Relaxed crystal structures

Mg4ZnTi15N20 (P4/m), relaxed in r2SCAN:
{"group": "P4/m", "cell": {"a": 9.467, "c": 4.237}, "sites": [["Zn", "1a", 0, 0, 0], ["Mg", "4j", 0.4008, 0.7996, 0], ["Ti", "4j", 0.3, 0.0998, 0], ["Ti", "1c", 0.5, 0.5, 0], ["Ti", "4k", 0.2004, 0.9001, 0.5], ["Ti", "2f", 0, 0.5, 0.5], ["Ti", "4k", 0.6001, 0.7002, 0.5], ["N", "4j", 0.2022, 0.8989, 0], ["N", "2e", 0, 0.5, 0], ["N", "4j", 0.6, 0.6998, 0], ["N", "1b", 0, 0, 0.5], ["N", "4k", 0.4002, 0.7999, 0.5], ["N", "4k", 0.2996, 0.0998, 0.5], ["N", "1d", 0.5, 0.5, 0.5]]}

Li2MgZnTi12N16 (P4/mmm), relaxed in r2SCAN:
{"group": "P4/mmm", "cell": {"a": 5.947, "c": 8.413}, "sites": [["Zn", "1a", 0, 0, 0], ["Li", "1c", 0.5, 0.5, 0], ["Li", "1b", 0, 0, 0.5], ["Mg", "1d", 0.5, 0.5, 0.5], ["Ti", "2f", 0, 0.5, 0], ["Ti", "2e", 0, 0.5, 0.5], ["Ti", "8r", 0.25, 0.25, 0.2503], ["N", "4j", 0.2521, 0.2521, 0], ["N", "4k", 0.2507, 0.2507, 0.5], ["N", "2g", 0, 0, 0.2525], ["N", "2h", 0.5, 0.5, 0.251], ["N", "4i", 0, 0.5, 0.2497]]}

ZnSc8Ti9N18 (P4/mmm), relaxed in r2SCAN:
{"group": "P4/mmm", "cell": {"a": 9.232, "c": 4.336}, "sites": [["Zn", "1a", 0, 0, 0], ["Sc", "4l", 0.3301, 0, 0], ["Sc", "4j", 0.3331, 0.3331, 0], ["N", "4j", 0.1675, 0.1675, 0], ["N", "4n", 0.1664, 0.5, 0], ["N", "1c", 0.5, 0.5, 0], ["N", "1b", 0, 0, 0.5], ["N", "4m", 0.3325, 0, 0.5], ["N", "4k", 0.3328, 0.3328, 0.5], ["Ti", "4k", 0.164, 0.164, 0.5], ["Ti", "4o", 0.1664, 0.5, 0.5], ["Ti", "1d", 0.5, 0.5, 0.5]]}

MgZnSc6Ti8N16 (P222), relaxed in r2SCAN:
{"group": "P222", "cell": {"a": 6.122, "b": 6.125, "c": 8.682}, "sites": [["Zn", "1a", 0, 0, 0], ["Sc", "1e", 0.5, 0.5, 0], ["Mg", "1f", 0.5, 0, 0.5], ["Sc", "1g", 0, 0.5, 0.5], ["Sc", "4u", 0.2492, 0.2467, 0.2495], ["Ti", "1d", 0, 0, 0.5], ["Ti", "1h", 0.5, 0.5, 0.5], ["Ti", "1b", 0.5, 0, 0], ["Ti", "1c", 0, 0.5, 0], ["Ti", "4u", 0.2509, 0.7504, 0.2503], ["N", "2q", 0, 0, 0.2598], ["N", "2t", 0.5, 0.5, 0.2556], ["N", "2r", 0.5, 0, 0.2431], ["N", "2s", 0, 0.5, 0.2443], ["N", "4u", 0.251, 0.2484, 0.506], ["N", "4u", 0.2503, 0.2494, 0.9937]]}

MgZnSc6Ti8N16 (Pmm2), relaxed in r2SCAN:
{"group": "Pmm2", "cell": {"a": 6.096, "b": 8.659, "c": 6.175}, "sites": [["Zn", "1a", 0, 0, -0.0118], ["Mg", "1d", 0.5, 0.5, -0.0023], ["Sc", "1b", 0, 0.5, 0.0008], ["Sc", "1c", 0.5, 0, 0.0037], ["Sc", "4i", 0.2497, 0.2496, 0.7502], ["Ti", "1a", 0, 0, 0.4882], ["Ti", "1b", 0, 0.5, 0.4966], ["Ti", "1c", 0.5, 0, 0.4977], ["Ti", "1d", 0.5, 0.5, 0.4936], ["Ti", "4i", 0.2501, 0.2513, 0.2519], ["N", "2g", 0, 0.2488, 0.013], ["N", "2h", 0.5, 0.2509, 0.0127], ["N", "2g", 0, 0.2498, 0.4903], ["N", "2h", 0.5, 0.2498, 0.4907], ["N", "2e", 0.2536, 0, 0.7309], ["N", "2f", 0.2491, 0.5, 0.7345], ["N", "2e", 0.252, 0, 0.2601], ["N", "2f", 0.2503, 0.5, 0.2569]]}

ZnSc8Ti9N18 (P-31m), relaxed in r2SCAN:
{"group": "P-31m", "cell": {"a": 5.318, "c": 15.063}, "sites": [["Zn", "1a", 0, 0, 0], ["Ti", "2c", "1/3", "2/3", 0], ["N", "6k", 0.3466, 0, 0.0803], ["Sc", "6k", 0.6686, 0, 0.1678], ["N", "2e", 0, 0, 0.2565], ["N", "4h", "1/3", "2/3", 0.2555], ["Ti", "6k", 0.3337, 0, 0.3353], ["N", "6k", 0.6719, 0, 0.4147], ["Ti", "1b", 0, 0, 0.5], ["Sc", "2d", "1/3", "2/3", 0.5]]}

ZnSc8Ti9N18 (C2/m), relaxed in r2SCAN:
{"group": "C2/m", "cell": {"a": 13.384, "b": 9.201, "c": 6.151, "beta": 102.93}, "sites": [["Zn", "2a", 0, 0, 0], ["Ti", "4g", 0, 0.3323, 0], ["Ti", "2c", 0, 0, 0.5], ["Sc", "4h", 0, 0.3339, 0.5], ["Ti", "8j", 0.1654, 0.164, 0.3311], ["Sc", "4i", 0.1669, 0.5, 0.3343], ["Sc", "8j", 0.1653, 0.1656, 0.8342], ["Ti", "4i", 0.1646, 0.5, 0.8356], ["N", "8j", 0.0039, 0.1661, 0.2533], ["N", "4i", 0.9973, 0.5, 0.2377], ["N", "4i", 0.1723, 0, 0.1], ["N", "8j", 0.1635, 0.3336, 0.0802], ["N", "4i", 0.1633, 0, 0.5708], ["N", "8j", 0.1699, 0.3328, 0.5864]]}

ScTi13N16 (P4/mmm), relaxed in r2SCAN:
{"group": "P4/mmm", "cell": {"a": 5.955, "c": 8.425}, "sites": [["Sc", "1a", 0, 0, 0], ["Ti", "1d", 0.5, 0.5, 0.5], ["Ti", "2f", 0, 0.5, 0], ["Ti", "2e", 0, 0.5, 0.5], ["Ti", "8r", 0.2498, 0.2498, 0.2492], ["N", "4j", 0.25, 0.25, 0], ["N", "4k", 0.2583, 0.2583, 0.5], ["N", "2g", 0, 0, 0.2505], ["N", "2h", 0.5, 0.5, 0.259], ["N", "4i", 0, 0.5, 0.2505]]}

ZnSc8Ti9N18 (R3m), relaxed in r2SCAN:
{"group": "R3m", "cell": {"a": 3.068, "c": 136.917}, "sites": [["Zn", "3a", 0, 0, 0.9879], ["Ti", "3a", 0, 0, 0.3421], ["Ti", "3a", 0, 0, 0.7129], ["Ti", "3a", 0, 0, 0.0831], ["Ti", "3a", 0, 0, 0.4534], ["Ti", "3a", 0, 0, 0.8236], ["Ti", "3a", 0, 0, 0.1938], ["Ti", "3a", 0, 0, 0.5641], ["Ti", "3a", 0, 0, 0.9343], ["Ti", "3a", 0, 0, 0.3044], ["Sc", "3a", 0, 0, 0.0278], ["Sc", "3a", 0, 0, 0.398], ["Sc", "3a", 0, 0, 0.7682], ["Sc", "3a", 0, 0, 0.1385], ["Sc", "3a", 0, 0, 0.5087], ["Sc", "3a", 0, 0, 0.8789], ["Sc", "3a", 0, 0, 0.2492], ["Sc", "3a", 0, 0, 0.6194], ["N", "3a", 0, 0, 0.0019], ["N", "3a", 0, 0, 0.3708], ["N", "3a", 0, 0, 0.7411], ["N", "3a", 0, 0, 0.1113], ["N", "3a", 0, 0, 0.4815], ["N", "3a", 0, 0, 0.8518], ["N", "3a", 0, 0, 0.222], ["N", "3a", 0, 0, 0.5922], ["N", "3a", 0, 0, 0.9625], ["N", "3a", 0, 0, 0.6848], ["N", "3a", 0, 0, 0.055], ["N", "3a", 0, 0, 0.4252], ["N", "3a", 0, 0, 0.7954], ["N", "3a", 0, 0, 0.1656], ["N", "3a", 0, 0, 0.5359], ["N", "3a", 0, 0, 0.9061], ["N", "3a", 0, 0, 0.2763], ["N", "3a", 0, 0, 0.6466]]}

ZnSc8Ti9N18 (R-3m), relaxed in r2SCAN:
{"group": "R-3m", "cell": {"a": 3.071, "c": 138.382}, "sites": [["Zn", "3a", 0, 0, 0], ["Ti", "6c", 0, 0, 0.6871], ["Ti", "6c", 0, 0, 0.3906], ["Ti", "6c", 0, 0, 0.0937], ["Ti", "6c", 0, 0, 0.7969], ["Ti", "3b", 0, 0, 0.5], ["Sc", "6c", 0, 0, 0.039], ["Sc", "6c", 0, 0, 0.7421], ["Sc", "6c", 0, 0, 0.4453], ["Sc", "6c", 0, 0, 0.1484], ["N", "6c", 0, 0, 0.0132], ["N", "6c", 0, 0, 0.3628], ["N", "6c", 0, 0, 0.7153], ["N", "6c", 0, 0, 0.0658], ["N", "6c", 0, 0, 0.4184], ["N", "6c", 0, 0, 0.769], ["N", "6c", 0, 0, 0.1216], ["N", "6c", 0, 0, 0.4721], ["N", "6c", 0, 0, 0.8247]]}
